Relaxed point defects in CdSiAs2 (I-42d)

Each is one defect in a periodic cell, named by the atoms that it adds and removes. Nearby atoms may have rearranged, and its site needn't be the most stable one. Unless it was free, the lattice is the bulk crystal's, which may come from another functional.

One As vacancy (As23Cd12Si12, charge -2, atomic moments summing to 0.4 μB), loosely relaxed in r2SCAN+rVV10:
47
Lattice="-8.8458 2.9486 -5.4445 -2.9486 8.8458 5.4445 2.9486 8.8458 -5.4445" pbc="T T T"
Cd -5.944 9.055 -8.429
Si -3.155 11.668 -8.225
Cd -6.004 14.647 -8.231
As -7.358 7.297 -7.068
As -7.425 12.949 -6.776
As -4.444 10.377 -6.71
Si -6.09 5.894 -5.663
Si -5.933 11.697 -5.453
Si 0.003 11.741 -5.454
Cd -2.938 8.688 -5.373
Cd -8.841 14.726 -5.408
Cd -7.622 4.1 -4.597
As 1.27 7.613 -4.376
As -4.662 13.227 -4.158
As -4.794 7.244 -4.149
As -1.284 10.308 -4.059
As -7.111 16.216 -4.1
As -7.208 10.285 -4.047
Cd -3.039 5.838 -2.766
Si -5.937 8.761 -2.773
Si -0.028 8.78 -2.779
Si -5.877 14.708 -2.783
Cd -8.957 11.743 -2.652
Cd -3.004 11.783 -2.71
As -4.46 4.031 -1.466
As -7.396 7.49 -1.426
As -1.527 7.545 -1.407
As -4.499 10.045 -1.367
As -7.41 13.537 -1.449
As -1.474 13.48 -1.37
As -4.38 15.947 -1.405
As -1.219 1.632 -1.08
As -10.418 10.174 -1.107
Cd -5.816 5.817 -0.064
Cd -0.004 5.836 -0.048
Si -8.814 8.806 -0.044
Si -2.976 8.828 -0.033
Cd -6.026 11.795 -0.022
Si -2.919 14.744 0.007
As -4.235 13.246 1.306
As -1.766 4.45 1.371
As -4.212 7.373 1.369
As -7.598 10.232 1.425
As -1.762 10.315 1.354
Si -3.023 11.805 2.729
Si -2.934 5.963 2.795
Cd -5.759 8.929 2.874

One As vacancy (As23Cd12Si12, atomic moments summing to 0.5 μB), relaxed in r2SCAN+rVV10:
47
Lattice="-8.8458 2.9486 -5.4445 -2.9486 8.8458 5.4445 2.9486 8.8458 -5.4445" pbc="T T T"
Cd -5.928 8.988 -8.402
Si -3.129 11.681 -8.183
Cd -6.111 14.808 -8.043
As -7.384 7.254 -7.03
As -7.407 12.93 -6.829
As -4.466 10.405 -6.727
Si -6.062 5.911 -5.636
Si 0.002 11.752 -5.452
Cd -2.918 8.703 -5.408
Si -5.937 11.71 -5.439
Cd -2.882 14.651 -5.436
Cd -7.689 3.854 -4.809
As 1.295 7.564 -4.334
As -4.791 7.263 -4.15
As -7.219 10.283 -4.068
As -1.282 10.322 -4.08
As -4.692 13.226 -4.118
As -7.126 16.197 -4.109
Cd -3.013 5.845 -2.79
Si -5.931 8.796 -2.778
Si -0.034 8.769 -2.81
Si -5.911 14.714 -2.756
Cd -8.95 11.723 -2.683
Cd -2.997 11.786 -2.709
As -4.463 4.087 -1.458
As -7.346 7.522 -1.378
As -1.532 7.56 -1.433
As -4.49 10.059 -1.374
As -7.438 13.501 -1.42
As -1.462 13.479 -1.38
As -4.391 15.936 -1.4
As -1.227 1.65 -1.098
As -10.393 10.189 -1.093
Cd -0.009 5.876 -0.089
Si -8.814 8.816 -0.014
Si -2.976 8.832 -0.046
Cd -5.998 11.788 -0.018
Cd -0.002 11.761 0.005
Si -2.912 14.73 -0.003
As -1.749 4.484 1.334
As -1.74 10.296 1.34
As -4.221 13.241 1.304
As -4.201 7.379 1.372
As -7.599 10.267 1.442
Si -3 11.781 2.7
Si -2.932 5.988 2.814
Cd -5.756 8.907 2.878

One As vacancy (As23Cd12Si12, charge +2, atomic moments summing to 0.4 μB), relaxed in r2SCAN+rVV10:
47
Lattice="-8.8458 2.9486 -5.4445 -2.9486 8.8458 5.4445 2.9486 8.8458 -5.4445" pbc="T T T"
Cd -5.843 8.806 -8.154
Si -3.004 11.7 -8.075
Cd -6.1 14.886 -7.997
As -7.5 7.169 -6.805
As -7.327 12.956 -6.823
As -4.409 10.443 -6.701
Si -5.733 6.222 -5.743
Cd -8.794 14.713 -5.477
Cd -2.839 8.764 -5.376
Si -5.863 11.76 -5.424
Cd -2.898 14.728 -5.399
Si -5.879 17.676 -5.439
As -7.147 10.347 -4.062
As -1.196 10.329 -4.061
As -4.629 13.248 -4.088
As -7.113 16.189 -4.095
As -4.688 7.332 -4.035
As 1.218 7.283 -4.008
Si -5.848 14.738 -2.755
Cd -2.939 5.815 -2.713
Si -0.007 8.818 -2.726
Si -5.921 8.869 -2.733
Cd -8.877 11.823 -2.744
Cd -2.933 11.786 -2.706
As -4.454 4.16 -1.358
As -1.531 7.613 -1.407
As -4.451 10.108 -1.366
As -7.377 13.522 -1.406
As -1.431 13.484 -1.368
As -4.378 15.967 -1.376
As -1.447 1.739 -1.337
As -7.328 7.576 -1.349
As -10.279 10.11 -1.337
Cd -0.201 17.534 -0.109
Si -2.946 2.959 0.008
Cd -0.034 6.02 0.015
Si -2.982 8.853 -0.033
Cd -5.926 11.807 0.003
Si -2.927 14.695 -0.027
As -1.718 4.488 1.32
As -1.697 10.313 1.299
As -4.19 13.245 1.331
As -4.195 7.411 1.383
As -7.645 10.359 1.359
Si -2.951 11.751 2.644
Si -2.951 5.938 2.735
Cd -5.909 8.901 2.718
